Relaxed structures: amorphous Ni60N22Si9W9

A learned potential made each cell by melting and quenching, and DFT then relaxed it at 0 K.

A cell of the glass, with its volume free (22 N, 60 Ni, 9 Si and 9 W atoms), relaxed in r2SCAN:
100
Lattice="10.3294 0 0 0 10.3294 0 0 0 10.3294" pbc="T T T"
Ni 9.899 1.254 0.027
N 7.91 6.248 0.227
Ni 7.977 9.844 0.328
N 5.561 7.436 0.613
Si 3.897 0.868 0.942
Ni 9.697 6.216 0.897
Ni 5.118 9.204 0.865
Si 0.801 9.773 0.954
N 1.743 4.283 1.147
Ni 7.753 2.117 1.228
Ni 7.722 4.598 1.16
Ni 3.009 2.912 1.403
Ni 3.908 7.118 1.547
N 9.633 2 1.634
N 4.675 3.834 1.559
Ni 9.419 8.524 1.608
W 7.081 7.194 1.704
Ni 1.321 7.633 1.861
Ni 1.045 1.503 1.99
Ni 5.38 2.132 2.205
N 9.507 4.925 2.269
Si 3.149 9.174 2.257
Ni 6.785 10.311 2.272
Ni 9.175 0.473 2.549
N 6.703 5.556 2.699
W 1.092 5.044 2.76
N 2.977 5.909 2.938
Ni 9.366 3.17 3.002
W 4.754 5.133 2.975
Ni 3.303 0.898 3.247
Ni 5.273 8.591 3.292
Ni 1.164 9.678 3.355
Si 7.312 1.878 3.56
Si 10.201 7.689 3.643
Ni 8.095 8.604 3.552
Ni 1.906 2.876 3.683
Ni 7.096 4.092 3.843
Ni 2.737 7.518 3.819
Ni 9.078 5.637 3.946
Ni 4.252 3.008 4.185
Ni 5.626 0.558 4.294
Ni 6.693 6.662 4.271
Ni 0.136 1.418 4.518
Ni 2.764 4.954 4.727
Si 3.729 9.504 4.756
Ni 8.229 0.255 4.907
Ni 0.217 3.953 5.021
Ni 0.709 6.345 5.323
Si 6.662 8.849 5.275
Ni 5.27 5.053 5.356
Ni 4.729 7.554 5.401
Ni 8.478 2.682 5.461
Ni 10.323 9.046 5.475
Ni 1.941 0.181 5.596
Ni 8.654 7.281 5.702
Ni 6.033 2.762 5.806
Ni 4.057 1.259 5.913
Ni 1.783 2.482 6.033
Ni 7.747 5.021 6.05
Ni 2.268 8.129 6.087
Si 3.819 3.585 6.375
Ni 6.371 0.372 6.644
N 8.259 1.077 6.599
Ni 3.557 6.042 6.84
N 1.724 6.519 6.845
Ni 1.64 4.654 6.904
W 10.178 0.934 6.969
N 7.21 3.583 7.021
Ni 6.485 7.213 7.019
Ni 4.255 9.331 7.038
Ni 8.392 9.263 7.148
N 8.139 6.351 7.221
N 4.634 7.522 7.323
N 0.095 9.353 7.393
Ni 5.519 4.383 7.713
Si 2.78 1.284 7.777
Ni 0.545 7.544 7.818
Ni 1.856 9.642 8.085
Ni 5.008 1.927 8.158
W 7.727 2.307 8.338
N 6.437 0.796 8.505
Ni 0.975 2.633 8.453
Ni 3.276 3.45 8.614
N 9.635 1.928 8.655
N 1.632 4.302 8.717
Ni 6.262 9.218 8.711
W 8.528 7.1 8.92
N 8.096 8.977 9.058
W 4.699 6.988 9.205
Ni 4.018 10.254 9.189
N 10.326 6.43 9.343
Ni 9.989 9.349 9.302
N 5.362 5.215 9.4
Ni 2.008 0.95 10.033
N 2.967 6.883 10.028
N 7.611 3.355 10.06
W 1.551 5.574 10.06
W 5.669 3.528 10.234
Ni 6.01 0.941 10.298
Ni 2.578 8.732 10.327

A cell of the glass, with its volume free (22 N, 60 Ni, 9 Si and 9 W atoms), relaxed in r2SCAN:
100
Lattice="10.3178 0 0 0 10.3178 0 0 0 10.3178" pbc="T T T"
Ni 2.574 2.47 0.007
W 0.019 3.096 0.062
Ni 4.087 6.139 0.074
N 5.578 4.998 0.171
W 5.072 3.149 0.309
Ni 3.589 10.195 0.386
Ni 1.899 5.211 0.459
W 8.415 7.592 0.525
N 7.282 9.28 0.533
Ni 2.345 7.791 0.648
Ni 5.493 8.685 0.739
N 1.855 9.608 0.695
Ni 9.164 0.9 1.039
Ni 7.684 3.077 1.002
Ni 0.175 8.979 1.392
Ni 6.137 6.202 1.531
Ni 0.279 6.574 1.467
Ni 8.512 5.338 2.046
Si 4.166 7.315 2.004
Ni 3.725 1.672 2.103
Si 1.462 2.242 2.17
Ni 0.548 4.375 2.207
Ni 6.997 10.154 2.204
N 4.775 3.191 2.278
N 7.617 7.117 2.277
Ni 2.136 10.229 2.446
Ni 3.038 3.917 2.481
Si 4.676 10.03 2.571
N 8.459 0.818 2.748
Ni 2.437 6.154 2.681
N 8.051 3.658 2.77
Ni 9.527 2.416 2.971
Ni 6.088 8.153 3.041
Ni 9.214 7.635 3.193
W 6.212 3.985 3.306
Ni 1.304 8.103 3.309
W 9.797 9.98 3.527
Ni 4.742 6.105 3.934
Ni 7.214 6.307 3.943
Ni 3.733 8.455 3.906
Ni 0.495 5.969 4.149
Ni 1.125 1.285 4.243
Ni 1.107 3.657 4.349
Ni 8.872 4.391 4.342
Ni 3.475 0.637 4.448
Ni 7.782 0.983 4.489
Si 2.955 4.955 4.616
Ni 5.707 9.903 4.679
N 6.089 3.148 4.939
Ni 7.961 8.659 5.043
Si 1.872 9.481 5.003
Si 5.793 7.692 5.275
Si 8.859 6.445 5.423
Ni 2.361 7.144 5.447
Ni 0.037 8.113 5.433
Ni 5.176 1.812 5.694
Ni 2.938 2.78 5.69
Ni 9.863 2.498 5.789
Ni 9.728 0.063 5.914
Ni 4.875 4.297 5.898
N 8.395 1.442 6.181
Ni 0.017 4.858 6.23
Ni 6.849 5.744 6.209
Ni 3.945 9.023 6.271
Ni 7.421 3.08 6.356
N 4.996 0.232 6.527
Ni 1.527 0.973 6.617
Ni 6.864 0.35 6.728
Ni 4.427 6.59 6.667
Ni 2.502 5.024 6.776
Si 1.275 3.14 7.215
Si 0.82 6.746 7.152
Ni 6.873 8.053 7.299
Ni 1.595 8.893 7.272
N 6.359 4.338 7.415
Ni 8.883 6.334 7.718
Ni 9.364 8.857 7.811
W 3.793 1.12 7.868
Ni 8.771 1.203 8
Ni 9.233 3.673 7.982
N 7.68 9.616 8.066
N 2.131 0.156 8.179
N 4.434 6.634 8.534
Ni 2.632 6.849 8.543
Ni 0.953 5.004 8.675
W 6.156 5.743 8.702
Ni 4.742 8.395 8.736
Ni 6.973 3.059 8.791
N 1.379 3.14 9.004
N 4.043 2.546 9.089
N 4.725 10.193 9.191
N 7.83 6.563 9.284
Ni 0.438 7.299 9.348
W 6.624 0.121 9.479
W 0.7 10.181 9.51
N 9.735 1.271 9.622
N 8.549 3.647 9.706
N 9.709 8.747 9.801
Ni 9.23 5.329 10.016
N 6.529 1.922 10.283

A cell of the glass, with its volume free (22 N, 60 Ni, 9 Si and 9 W atoms), relaxed in r2SCAN:
100
Lattice="10.3243 0 0 0 10.3243 0 0 0 10.3243" pbc="T T T"
N 1.974 0.591 0.173
Ni 9.249 9.079 0.598
N 1.955 5.192 0.692
N 10.128 3.044 0.784
Ni 4.891 7.379 0.826
W 2.725 9.13 0.844
N 4.83 2.498 1.014
W 0.325 1.084 1.055
Ni 4.841 4.545 1.063
N 7.448 3.951 1.173
Ni 7.816 0.864 1.396
Ni 7.373 7.752 1.509
Ni 5.724 9.664 1.701
W 1.259 3.95 1.878
Ni 2.816 6.435 2.025
N 9.099 8.104 2.099
N 3.927 10.176 2.067
Ni 7.049 5.413 2.166
Ni 6.316 2.898 2.345
W 8.867 3.422 2.397
Ni 0.619 8.452 2.365
N 0.755 0.06 2.649
Ni 9.255 6.39 2.636
W 4.118 1.719 2.691
Si 4.939 6.071 2.789
N 2.587 2.91 2.864
N 10.176 4.794 2.991
Ni 4.332 8.314 3.111
N 6.322 9.151 3.375
Ni 2.464 9.96 3.385
Ni 8.888 1.36 3.524
Ni 1.156 1.755 3.473
Ni 8.262 9.107 3.469
Ni 6.598 0.7 3.633
Ni 3.579 4.363 3.608
Ni 1.274 5.727 3.82
Si 2.21 7.731 3.843
Ni 6.557 7.27 3.857
Ni 6.022 4.808 4.268
Ni 0.137 9.943 4.298
Ni 0.042 3.649 4.645
Ni 10.051 7.525 4.643
Ni 5.331 2.625 4.653
Ni 4.292 0.53 4.938
Ni 3.986 6.42 4.86
Ni 2.859 2.448 5.014
Ni 7.859 3.086 4.98
Ni 8.231 5.792 5.074
Ni 6.072 9.187 5.219
Si 10.141 1.544 5.412
Ni 3.44 8.807 5.472
Si 8.153 8.101 5.628
Ni 8.405 0.075 5.836
Ni 2.125 4.628 5.765
Si 0.076 5.538 5.812
Si 6.351 1.096 5.92
Si 4.317 4.134 6.003
Ni 1.764 7.123 6.004
Ni 2.013 0.416 6.124
N 7.511 4.502 6.185
Ni 5.985 5.702 6.485
Ni 0.22 9.082 6.508
Si 4.989 7.725 6.632
N 1.995 8.896 6.571
Ni 1.105 2.615 6.86
Ni 4.083 1.919 7.042
Ni 6.307 3.121 6.987
Ni 9.438 6.986 7.139
Ni 8.946 2.135 7.277
Ni 3.602 5.984 7.257
Ni 4.995 10.005 7.289
Ni 6.936 8.491 7.45
Si 0.262 0.684 7.781
Ni 7.159 0.666 7.952
Ni 2.883 3.724 7.983
Ni 0.349 4.767 8.024
Ni 3.102 8.436 7.964
W 7.934 4.971 8.065
N 2.082 5.332 8.217
Ni 9.014 9.174 8.184
N 9.298 3.553 8.416
N 4.317 0.796 8.688
Ni 2.431 1.225 8.731
Ni 5.077 4.566 8.666
Ni 5.48 7.051 8.782
N 6.665 3.636 8.87
N 9.308 6.144 8.855
Ni 7.946 7.298 9.344
Ni 0.142 7.435 9.397
Ni 9.071 0.657 9.494
N 1.96 8.066 9.524
Ni 0.845 9.683 9.525
W 5.394 2.156 9.551
Ni 4.577 9.475 9.625
W 2.829 6.295 9.704
N 7.185 1.202 9.875
Ni 6.98 9.555 9.93
W 8.348 2.92 10.042
N 4.692 5.794 10.018
N 6.475 7.849 10.229

A cell of the glass, with its volume free (22 N, 60 Ni, 9 Si and 9 W atoms), relaxed in r2SCAN:
100
Lattice="10.3833 0 0 0 10.3833 0 0 0 10.3833" pbc="T T T"
Ni 4.297 4.017 0.002
Ni 1.774 0.484 0.149
N 7.515 3.173 0.103
Ni 9.564 8.576 0.075
Ni 8.31 4.864 0.406
N 0.028 10.143 0.664
Ni 5.136 6.644 0.796
Si 2.242 2.715 0.887
Ni 2.616 5.526 0.924
W 4.434 9.976 1.035
W 7.387 1.485 1.087
Ni 10.191 6.372 1.116
N 1.54 6.99 1.129
Ni 0.468 4.001 1.279
Ni 7.777 7.381 1.321
Ni 1.181 8.749 1.283
Ni 10.374 1.5 1.447
N 2.571 10.021 1.634
N 5.558 1.074 1.693
Ni 6.463 3.911 1.719
N 4.903 8.329 1.702
Ni 4.243 2.491 2.003
Si 4.416 4.882 2.129
Ni 9.414 9.775 2.321
N 8.758 1.174 2.372
Ni 8.853 3.306 2.445
Si 8.429 5.561 2.521
Ni 2.298 1.176 2.625
N 8.198 8.51 2.831
Ni 2.406 4.01 2.935
Ni 1.666 6.739 2.908
Ni 6.305 8.394 2.928
Ni 6.216 5.9 3.165
Ni 2.794 9.066 3.16
Ni 9.645 7.435 3.291
Ni 6.094 1.838 3.351
Ni 0.034 5.007 3.479
Ni 0.53 2.514 3.683
Si 7.207 3.858 4.019
Ni 8.392 1.713 4.115
Ni 4.879 3.813 4.1
Ni 3.821 5.977 4.063
N 2.78 7.539 4.187
Ni 4.257 0.491 4.341
N 5.444 9.307 4.35
Ni 2.868 2.435 4.697
Ni 8.11 6.006 4.742
Ni 8.11 8.527 4.678
Ni 1.868 0.13 4.773
Ni 9.992 10.32 4.816
N 8.199 0.15 5.195
Ni 9.126 3.669 5.319
Ni 1.258 4.15 5.357
W 3.896 8.501 5.434
Ni 1.853 6.541 5.45
Ni 6.38 2.477 5.681
Si 10.104 5.739 5.667
W 6.348 10.302 5.729
Si 3.429 4.531 5.777
W 5.933 5.472 5.82
Ni 10.212 8.035 5.854
Ni 0.833 1.896 5.95
N 4.932 1.271 6.102
N 5.325 7.268 6.055
W 3.171 0.864 6.75
W 8.938 1.539 6.681
Ni 7.05 7.582 6.792
Ni 0.566 10.113 7.029
N 3.12 9.309 7.092
Ni 8.548 9.454 7.1
Ni 2.427 3.106 7.232
Ni 8.283 5.368 7.186
Ni 3.989 6.58 7.163
N 7.229 2 7.413
N 6.651 9.346 7.383
Ni 1.879 8.02 7.477
Ni 10.353 3.759 7.596
N 6.511 4.816 7.569
Ni 2.029 5.419 7.599
Ni 10.35 6.408 7.737
Ni 4.424 4.279 7.901
Si 10.143 8.485 8.345
N 9.799 1.982 8.375
Ni 1.162 1.55 8.492
W 6.688 3.251 8.695
Ni 6.018 6.099 8.862
Ni 3.35 9.862 8.888
N 4.946 2.789 9.078
Ni 3.381 1.912 9.256
Si 3.585 5.967 9.317
Ni 8.406 6.856 9.25
W 6.817 9.101 9.277
Ni 9.543 0.336 9.38
Ni 1.803 3.978 9.468
Si 10.18 5.108 9.528
N 5 9.524 9.612
Ni 1.423 6.905 9.653
Ni 9.443 2.965 9.854
N 7.678 0.192 10.125
N 6.733 7.312 10.105

A cell of the glass, with its volume free (22 N, 60 Ni, 9 Si and 9 W atoms), relaxed in r2SCAN:
100
Lattice="10.3493 0 0 0 10.3493 0 0 0 10.3493" pbc="T T T"
N 4.106 3.632 0.013
Ni 1.862 0.256 0.216
Ni 2.138 6.976 0.223
Ni 3.716 8.995 0.2
Ni 6.056 0.013 0.28
Ni 0.357 2.13 0.285
Ni 0.235 8.581 0.308
Si 4.488 6.727 0.382
Ni 7.971 8.859 0.442
N 6.769 1.729 0.487
Ni 1.374 4.705 0.523
Ni 7.584 4.826 0.561
Ni 2.764 2.592 0.672
Si 9.535 0.118 0.957
W 5.564 3.121 1.129
W 8.425 2.436 1.321
N 4.644 10.045 1.378
Ni 3.591 4.905 1.46
Ni 8.533 6.805 1.608
Ni 5.578 8.43 1.71
Si 0.536 6.956 1.885
N 6.315 4.676 1.987
Ni 9.848 4.78 2.045
Ni 1.774 9.173 2.126
Ni 3.369 7.368 2.297
Ni 0.677 0.976 2.403
Ni 5.503 6.195 2.536
Ni 1.415 3.216 2.595
Ni 9.673 8.77 2.557
N 5.07 2.134 2.722
Ni 1.827 5.507 2.923
W 4.036 0.472 2.968
Ni 8.642 0.492 3.144
N 7.762 2.719 3.144
N 2.109 0.214 3.378
W 7.729 4.749 3.375
Ni 7.253 7.648 3.388
Ni 9.603 2.704 3.618
Ni 3.73 3.084 3.638
Ni 6.48 1.567 3.843
N 8.395 9.02 3.876
Ni 9.524 6.665 3.957
Ni 1.46 7.616 4.004
Ni 4.948 8.348 4.103
Si 0.17 4.605 4.256
N 5.337 10.268 4.32
Ni 3.806 6.23 4.376
N 3.164 7.966 4.621
W 1.583 1.76 4.742
N 4.168 4.504 4.774
Ni 9.902 9.051 5.012
Ni 2.274 9.575 5.042
Ni 2.32 4.351 5.094
Ni 6.358 6.167 5.131
W 7.048 9.67 5.118
N 7.237 4.453 5.174
N 3.416 1.87 5.284
N 7.578 1.264 5.386
Ni 9.433 1.062 5.502
N 0.712 0.171 5.79
Ni 0.811 6.078 5.845
Ni 4.521 0.45 5.923
Ni 8.815 5.31 5.886
Ni 0.248 3.521 6.304
Ni 2.765 7.44 6.339
W 4.571 4.94 6.637
Si 9.629 7.397 6.613
W 7.379 2.7 6.699
Ni 5.216 8.026 6.679
Ni 2.849 2.792 6.83
N 6.999 8.933 6.883
N 5.881 6.302 7.013
N 5.627 3.411 7.075
N 8.903 3.832 7.127
Ni 0.849 9.089 7.08
Ni 0.916 1.303 7.279
Si 2.086 4.991 7.345
Ni 7.516 7.16 7.478
Ni 3.329 9.525 7.621
N 4.456 0.669 7.781
N 7.223 1.29 8.006
Ni 1.098 6.825 8.232
W 6.074 10.126 8.152
Ni 9.367 2.62 8.473
Ni 8.398 4.986 8.514
Ni 4.664 3.307 8.635
Ni 3.722 7.352 8.594
Ni 3.08 1.326 8.75
Ni 9.337 8.255 8.67
Ni 1.438 3.348 8.815
Ni 5.833 5.817 8.982
Ni 10.243 0.125 9.082
N 1.29 1.461 9.121
Si 1.859 8.77 9.118
Ni 3.273 5.107 9.321
Ni 8.041 0.878 9.649
Ni 5.937 8.133 9.636
Si 7.8 6.855 9.757
Si 9.706 4.095 10.134
Ni 10.012 6.293 10.095

A cell of the glass, with its volume free (22 N, 60 Ni, 9 Si and 9 W atoms), relaxed in r2SCAN:
100
Lattice="10.2995 0 0 0 10.2995 0 0 0 10.2995" pbc="T T T"
N 8.197 5.043 0.088
N 3.83 2.932 0.203
Ni 4.402 8.492 0.372
Ni 6.274 10.163 0.361
N 9.528 0.577 0.723
N 5.64 7.028 0.666
Si 2.585 7.368 0.914
N 9.091 7.966 1.001
Ni 0.23 3.107 1.091
N 6.275 3.398 1.084
Ni 3.245 1.455 1.235
N 0.502 4.904 1.234
Ni 6.617 5.494 1.16
Ni 8.126 3.502 1.26
W 9.208 6.031 1.317
Ni 0.953 0.703 1.529
Ni 0.607 8.09 1.611
W 4.524 3.834 1.749
Ni 4.359 6.31 1.81
Ni 2.198 5.265 1.877
Ni 6.122 8.058 2.132
Si 4.925 0.056 2.247
Ni 6.418 1.864 2.196
Ni 2.801 9.466 2.235
Ni 8.829 1.24 2.344
Ni 2.033 3.072 2.727
Ni 8.509 8.056 2.854
Ni 0.064 4.498 3.103
Ni 7.015 10.022 3.145
Ni 2.526 7.278 3.226
N 8.889 9.84 3.262
Si 2.104 1.023 3.549
Ni 4.194 2.057 3.457
Si 8.439 3.373 3.476
Ni 8.081 5.616 3.542
Ni 0.51 9.604 3.468
Ni 5.708 6.008 3.71
Ni 0.167 6.903 3.71
Ni 3.766 4.613 3.918
Ni 4.61 8.899 3.976
Ni 0.048 2.154 4.079
Ni 6.174 3.474 4.163
Si 1.759 5.387 4.346
Ni 6.773 8.001 4.582
Si 2.382 8.996 4.65
Ni 7.929 1.703 4.799
Ni 5.787 0.872 4.893
Ni 2.24 2.951 5.071
W 8.805 9.347 5.137
Ni 3.8 6.83 5.174
N 9.576 0.91 5.308
Ni 3.479 0.546 5.377
Ni 0.221 4.362 5.604
Ni 9.025 6.7 5.563
Ni 1.13 0.522 5.705
Si 4.425 2.677 5.67
Ni 8.113 4.171 5.686
Si 6.887 6.076 5.694
Ni 5.114 4.853 5.843
Ni 1.467 7.28 5.91
N 10.098 8.158 6.114
Si 5.521 9.238 6.071
Ni 2.691 5.079 6.484
Ni 6.492 2.721 6.689
Ni 3.361 8.834 6.803
Ni 7.295 0.261 6.929
W 9.333 1.838 7.014
N 3.086 6.944 6.965
Ni 7.245 7.919 7.019
N 9.352 3.807 7.072
Ni 4.894 0.993 7.292
Ni 2.625 2.141 7.334
Ni 4.941 6.933 7.342
N 0.915 1.402 7.447
Ni 6.548 5.267 7.847
Ni 4.475 3.793 7.882
W 9.947 7.778 7.995
N 2.624 3.919 8.074
W 0.708 4.278 8.136
Ni 5.395 9.153 8.347
N 8.469 0.783 8.412
N 6.517 3.518 8.374
N 0.262 6.046 8.464
N 8.181 7.884 8.624
Ni 2.994 7.27 8.799
Ni 8.395 3.716 8.938
N 0.229 9.324 8.966
N 5.484 0.569 9.061
Ni 3.72 0.256 9.443
W 0.385 1.101 9.406
N 10.232 3.052 9.523
Ni 4.919 5.974 9.629
Ni 6.703 7.647 9.642
W 5.62 2.42 9.684
Ni 3.052 4.484 9.835
Ni 1.855 9.092 9.924
Ni 8.034 1.526 10.138
Ni 1.124 6.104 10.126
W 8.719 9.333 10.057
N 2.092 0.712 10.204
